Relaxed surfaces of CdIn (P4/nmm)

Miller indices refer to the conventional cell with roughly a = 3.2 Å, c = 9.0 Å. A slab's termination, or an adsorbate's site, needn't be the most stable one. Unless it was free, the lattice is the bulk crystal's, which may come from another functional.

A (102) slab (12 Cd and 12 In atoms), relaxed in r2SCAN+rVV10:
24
Lattice="3.2367 0 0 0 10.9993 0 0 0 27.5919" pbc="T T F"
In 2.428 2.824 7.192
In 0.809 5.878 7.223
Cd 0.809 0.083 7.314
Cd 2.428 8.579 7.436
In 0.809 3.996 9.819
In 2.428 0.97 9.948
Cd 2.428 6.693 9.964
Cd 0.809 9.253 10.032
In 0.809 2.216 12.442
Cd 2.428 4.907 12.515
Cd 0.809 7.426 12.54
In 2.428 10.149 12.585
In 0.809 0.421 15.007
Cd 2.428 3.144 15.052
Cd 0.809 5.663 15.077
In 2.428 8.354 15.149
Cd 2.428 1.316 17.56
Cd 0.809 3.876 17.628
In 0.809 9.6 17.644
In 2.428 6.574 17.773
Cd 0.809 1.991 20.156
Cd 2.428 10.486 20.278
In 2.428 4.691 20.369
In 0.809 7.745 20.399

A (001) slab (4 Cd and 4 In atoms), relaxed in r2SCAN+rVV10:
8
Lattice="3.2367 0 0 0 3.2367 0 0 0 29.725" pbc="T T F"
In 2.428 2.428 7.017
Cd 0.809 0.809 9.297
Cd 2.428 2.428 11.314
In 0.809 0.809 13.579
In 2.428 2.428 16.146
Cd 0.809 0.809 18.411
Cd 2.428 2.428 20.428
In 0.809 0.809 22.708

A (101) slab (10 Cd and 10 In atoms), relaxed in r2SCAN+rVV10:
20
Lattice="3.2367 0 0 0 9.4635 0 0 0 28.9013" pbc="T T F"
In 2.428 2.007 7.446
Cd 0.809 8.962 8.211
Cd 2.428 6.618 8.824
In 0.809 4.075 9.221
In 2.428 1.055 10.522
Cd 0.809 7.951 11.242
Cd 2.428 5.512 11.753
In 0.809 2.988 12.361
In 2.428 9.352 13.558
Cd 0.809 6.787 14.167
Cd 2.428 4.391 14.734
In 0.809 1.826 15.343
In 2.428 8.19 16.54
Cd 0.809 5.666 17.149
Cd 2.428 3.227 17.66
In 0.809 0.659 18.38
In 2.428 7.103 19.681
Cd 0.809 4.56 20.078
Cd 2.428 2.216 20.691
In 0.809 9.171 21.455

A (103) slab (14 Cd and 14 In atoms), relaxed in r2SCAN+rVV10:
28
Lattice="3.2367 0 0 0 13.1668 0 0 0 28.9754" pbc="T T F"
In 0.809 3.036 7.208
Cd 2.428 5.597 7.891
Cd 0.809 8.037 8.338
In 2.428 10.711 8.755
In 0.809 0.573 9.081
Cd 2.428 3.241 10.01
Cd 0.809 5.748 10.585
In 2.428 8.41 11.094
In 0.809 11.529 11.451
Cd 2.428 0.951 11.994
Cd 0.809 3.438 12.613
In 2.428 6.107 13.249
In 0.809 9.388 13.655
Cd 2.428 11.985 14.264
Cd 0.809 1.259 14.712
In 2.428 3.857 15.32
In 0.809 7.138 15.727
Cd 2.428 9.806 16.362
Cd 0.809 12.293 16.981
In 2.428 1.715 17.525
In 0.809 4.834 17.882
Cd 2.428 7.497 18.391
Cd 0.809 10.003 18.965
In 2.428 12.672 19.895
In 0.809 2.533 20.221
Cd 2.428 5.207 20.637
Cd 0.809 7.648 21.085
In 2.428 10.209 21.768
